Relaxed surfaces of GaAlO2 (R-3m)

Miller indices refer to the conventional cell with roughly a = 2.8 Å, c = 18.3 Å. A slab's termination, or an adsorbate's site, needn't be the most stable one. Unless it was free, the lattice is the bulk crystal's, which may come from another functional.

A (0001) slab (4 Al, 4 Ga and 8 O atoms), relaxed in RPBE:
16
Lattice="2.8639 0 0 0 4.9604 0 0 0 26.335" pbc="T T F"
Ga 0 1.202 7.37
O 1.432 2.431 9.05
O 0 0.048 9.07
Al 0 3.305 10.003
Al 1.432 0.833 10.134
O 1.432 4.12 11.029
O 0 1.666 11.09
Ga 0 1.666 13.178
Ga 1.432 4.121 13.157
O 1.432 4.121 15.245
O 0 1.667 15.307
Al 0 4.954 16.201
Al 1.432 2.482 16.332
O 1.432 0.779 17.265
O 0 3.356 17.285
Ga 1.432 4.585 18.965

A (0001) slab with C added as an adsorbate (8 Al, 1 C, 8 Ga and 16 O atoms), relaxed in RPBE with the first 22 atoms held:
33
Lattice="2.8639 4.9604 0 -2.8639 4.9604 0 0 0 26.335" pbc="T T F"
Ga 0 1.202 6.12
Ga 0 6.162 6.12
O 0 0.048 7.82
O 0 5.008 7.82
O -1.432 7.392 7.8
O 1.432 7.392 7.8
Al 0 3.305 8.753
Al 0 8.266 8.753
Al -1.432 5.794 8.884
Al 1.432 5.794 8.884
O 0 1.666 9.84
O -1.432 4.12 9.779
O 1.432 4.12 9.779
O 0 6.626 9.84
Ga 0 1.666 11.928
Ga -1.432 4.121 11.907
Ga 1.432 4.121 11.907
Ga 0 6.626 11.928
O -1.432 4.121 13.995
O 1.432 4.121 13.995
O 0 1.667 14.057
O 0 6.627 14.057
Al 0.001 4.981 14.95
Al 0 9.911 14.953
Al -1.401 7.424 15.063
Al 1.4 7.424 15.067
O -1.434 5.736 15.995
O 1.437 5.736 15.993
O -0.002 8.307 16.009
O 0.001 3.342 16.065
C 0.007 3.516 17.6
Ga -1.598 4.723 17.804
Ga 1.633 4.696 17.793

A (0001) slab (8 Al, 8 Ga and 16 O atoms), relaxed in RPBE with the first 22 atoms held:
32
Lattice="2.8639 4.9604 0 -2.8639 4.9604 0 0 0 26.335" pbc="T T F"
Ga 0 1.202 6.12
Ga 0 6.162 6.12
O 0 0.048 7.82
O 0 5.008 7.82
O -1.432 7.392 7.8
O 1.432 7.392 7.8
Al 0 3.305 8.753
Al 0 8.266 8.753
Al -1.432 5.794 8.884
Al 1.432 5.794 8.884
O 0 1.666 9.84
O -1.432 4.12 9.779
O 1.432 4.12 9.779
O 0 6.626 9.84
Ga 0 1.666 11.928
Ga -1.432 4.121 11.907
Ga 1.432 4.121 11.907
Ga 0 6.626 11.928
O -1.432 4.121 13.995
O 1.432 4.121 13.995
O 0 1.667 14.057
O 0 6.627 14.057
Al 1.432 2.488 14.999
Al 0.003 4.954 14.968
Al -0.003 9.914 14.968
Al -1.432 2.48 15.131
O 0.043 3.343 16.029
O 1.432 5.724 16.024
O -1.432 5.776 16.016
O -0.044 8.303 16.029
Ga 1.433 4.17 17.554
Ga -1.433 5.712 18.003
